Relaxed crystal structures

C4N5S3 (P-1), relaxed in r2SCAN+rVV10:
{"group": "P-1", "cell": {"a": 4.285, "b": 8.325, "c": 9.668, "alpha": 70.92, "beta": 88.57, "gamma": 86.67}, "sites": [["C", "2i", 0.051, 0.0135, 0.2849], ["C", "2i", 0.0762, 0.8609, 0.8461], ["C", "2i", 0.1934, 0.3383, 0.1991], ["C", "2i", 0.3153, 0.2133, 0.3312], ["N", "2i", 0.0019, 0.6963, 0.8897], ["N", "2i", 0.0476, 0.1424, 0.6926], ["N", "2i", 0.2489, 0.0515, 0.3745], ["N", "2i", 0.2716, 0.9249, 0.9179], ["N", "2i", 0.4589, 0.5043, 0.6824], ["S", "2i", 0.2802, 0.1267, 0.8259], ["S", "2i", 0.329, 0.5376, 0.1714], ["S", "2i", 0.4462, 0.7005, 0.5731]]}

CN2S2Cl2 (P21/m), relaxed in r2SCAN+rVV10:
{"group": "P2_1/m", "cell": {"a": 4.339, "b": 7.404, "c": 9.985, "beta": 126.55}, "sites": [["C", "2e", -0.1852, 0.25, 0.5938], ["Cl", "2e", -0.1693, 0.25, 0.4272], ["Cl", "2e", -0.2606, 0.25, 0.0668], ["N", "4f", -0.1873, 0.0932, 0.6581], ["S", "4f", -0.2073, 0.1123, 0.8115]]}

CN2S2Cl2 (P21/m), relaxed in r2SCAN+D4:
{"group": "P2_1/m", "cell": {"a": 4.44, "b": 7.492, "c": 10.043, "beta": 127.59}, "sites": [["C", "2e", -0.1783, 0.25, 0.5935], ["Cl", "2e", -0.1693, 0.25, 0.4264], ["Cl", "2e", -0.2493, 0.25, 0.0629], ["N", "4f", -0.1785, 0.0951, 0.6582], ["S", "4f", -0.1948, 0.1141, 0.8115]]}

CON2S2 (C2/c), relaxed in r2SCAN+rVV10:
{"group": "C2/c", "cell": {"a": 9.843, "b": 6.069, "c": 6.363, "beta": 101.04}, "sites": [["C", "4e", 0, 0.9724, 0.25], ["O", "4e", 0, 0.7693, 0.25], ["N", "8f", 0.1204, 0.0972, 0.3039], ["S", "8f", 0.1048, 0.3543, 0.296]]}

N2S3Cl2 (P21), relaxed in r2SCAN+rVV10:
{"group": "P2_1", "cell": {"a": 7.455, "b": 6.584, "c": 6.277, "beta": 108.97}, "sites": [["S", "2a", 0.1969, 0.921, 0.7939], ["S", "2a", 0.1873, 1.0469, 0.469], ["S", "2a", 0.5525, 0.0024, 0.767], ["N", "2a", 0.4104, 1.0684, 0.534], ["N", "2a", 0.4176, 0.9074, -0.0999], ["Cl", "2a", 0.1857, 0.5292, 0.556], ["Cl", "2a", 0.8867, 0.6928, 0.0347]]}

N2S3Cl2 (P21), no spin, relaxed in r2SCAN+rVV10:
{"group": "P2_1", "cell": {"a": 5.421, "b": 8.598, "c": 6.464, "beta": 103.73}, "sites": [["N", "2a", 0.2406, 0, 0.4791], ["N", "2a", 0.2557, 0.2922, 0.4567], ["S", "2a", 0.1154, 0.2621, 0.2112], ["S", "2a", 0.1495, 0.0127, 0.2311], ["S", "2a", 0.319, 0.1573, 0.6189], ["Cl", "2a", 0.1059, 0.6345, 0.2146], ["Cl", "2a", 0.492, 0.9766, 0.095]]}

N3S4Cl (Cmcm), relaxed in r2SCAN+rVV10:
{"group": "Cmcm", "cell": {"a": 9.765, "b": 11.089, "c": 6.243}, "sites": [["N", "4c", 0, 0.1196, 0.25], ["N", "8g", 0.1655, 0.3118, 0.25], ["S", "8g", 0.107, 0.4434, 0.25], ["S", "8g", 0.1494, 0.1739, 0.25], ["Cl", "4c", 0, 0.6802, 0.25]]}

N2S3Cl (C2/m), relaxed in r2SCAN+rVV10:
{"group": "C2/m", "cell": {"a": 7.159, "b": 8.408, "c": 8.762, "beta": 121.59}, "sites": [["S", "8j", 0.7688, 0.1288, 0.8511], ["N", "8j", 0.7616, 0.1512, 0.6648], ["S", "4i", 0.7946, 0, 0.5757], ["Cl", "4i", 0.763, 0, 0.1642]]}

N2S3Cl (Pbca), relaxed in r2SCAN+rVV10:
{"group": "Pbca", "cell": {"a": 7.704, "b": 14.435, "c": 8.155}, "sites": [["N", "8c", 0.0422, 0.1412, 0.2352], ["N", "8c", 0.1057, 0.6849, 0.5311], ["S", "8c", 0.0211, 0.2209, 0.1054], ["S", "8c", 0.0498, 0.5421, 0.2971], ["S", "8c", 0.1726, 0.5794, 0.5279], ["Cl", "8c", 0.2172, 0.5991, 0.9049]]}
